Relaxed structures: P63/mmc AuSn(0001) on P-3m1 BaMg2P2(0001)

1 cell of AuSn(0001) on 1 of BaMg2P2(0001), with [1-210] along [11-20]; the film is strained by +0.4% and +0.4% in the plane and +0.0% along its normal. The learned potential PET-MAD placed the film on the substrate, for up to three pairs of terminations. DFT then relaxed up to 6 Å on each side of the interface, with the rest of the substrate held and the rest of the film rigid, and the same atoms of each slab alone.

The interface (5 Au, 3 Ba, 6 Mg, 6 P and 5 Sn atoms), relaxed in r2SCAN+rVV10:
25
Lattice="4.35 0 0 -2.175 3.7672 0 0 0 48" pbc="T T F"
Mg 2.169 1.257 6.67
P -0.004 2.511 7.222
Ba 0.001 0.003 9.403
P 2.175 1.256 11.489
Mg 0 2.511 12.247
Mg 2.175 1.256 14.105
P 0 2.511 14.864
Ba 0 0 16.965
P 2.175 1.256 19.067
Mg 0 2.511 19.826
Mg 2.175 1.256 21.683
P 0 2.511 22.442
Ba 0 0.001 24.543
P 2.178 1.256 26.593
Mg 0 2.514 27.545
Au 2.153 1.271 28.983
Sn 4.33 0.014 30.383
Au 2.168 1.262 31.715
Sn 0.026 2.501 33.059
Au 2.191 1.254 34.504
Sn -2.159 3.766 35.901
Au 2.19 1.252 37.303
Sn 0.014 2.507 38.729
Au 2.187 1.249 40.174
Sn -2.163 3.76 41.34

The strained slab of P63/mmc AuSn(0001) alone (5 Au and 5 Sn atoms), relaxed in r2SCAN+rVV10:
10
Lattice="4.35 0 0 -2.175 3.7672 0 0 0 25.6" pbc="T T F"
Au 2.688 0.977 6.728
Sn -1.741 3.534 7.705
Au 1.894 1.436 9.406
Sn -0.168 2.627 10.682
Au 2.191 1.265 12.177
Sn 0.016 0.009 13.574
Au 2.19 1.262 14.976
Sn 0.015 2.517 16.402
Au 2.188 1.26 17.847
Sn 0.013 0.003 19.014

The interface (5 Au, 3 Ba, 6 Mg, 6 P and 5 Sn atoms), relaxed in r2SCAN+rVV10:
25
Lattice="4.35 0 0 -2.175 3.7672 0 0 0 48" pbc="T T F"
Mg 2.169 1.257 6.605
P -0.004 2.511 7.157
Ba 0.001 0.003 9.338
P 2.175 1.256 11.424
Mg 0 2.511 12.182
Mg 2.175 1.256 14.04
P 0 2.511 14.799
Ba 0 0 16.9
P 2.175 1.256 19.002
Mg 0 2.511 19.761
Mg 2.175 1.256 21.618
P 0 2.511 22.377
Ba -2.174 3.766 24.455
P 2.174 1.255 26.552
Mg 0 2.509 27.384
Sn 2.197 1.24 29.301
Au 0.028 2.492 30.197
Sn -2.14 3.741 31.8
Au 0.005 2.501 33.051
Sn 2.169 1.252 34.468
Au -0.006 2.508 35.865
Sn 2.169 3.766 37.304
Au -0.008 2.512 38.657
Sn 2.174 1.244 40.296
Au 0.002 2.496 41.456

The strained slab of P63/mmc AuSn(0001) alone (5 Au and 5 Sn atoms), relaxed in r2SCAN+rVV10:
10
Lattice="4.35 0 0 -2.175 3.7672 0 0 0 25.6" pbc="T T F"
Sn 2.221 1.222 6.637
Au 0.056 2.472 7.794
Sn -2.127 3.732 9.203
Au 0.015 2.494 10.643
Sn 2.193 1.236 12.029
Au 0.018 2.492 13.426
Sn -2.157 3.75 14.864
Au 0.017 2.496 16.217
Sn 2.198 1.228 17.856
Au 0.026 2.48 19.016
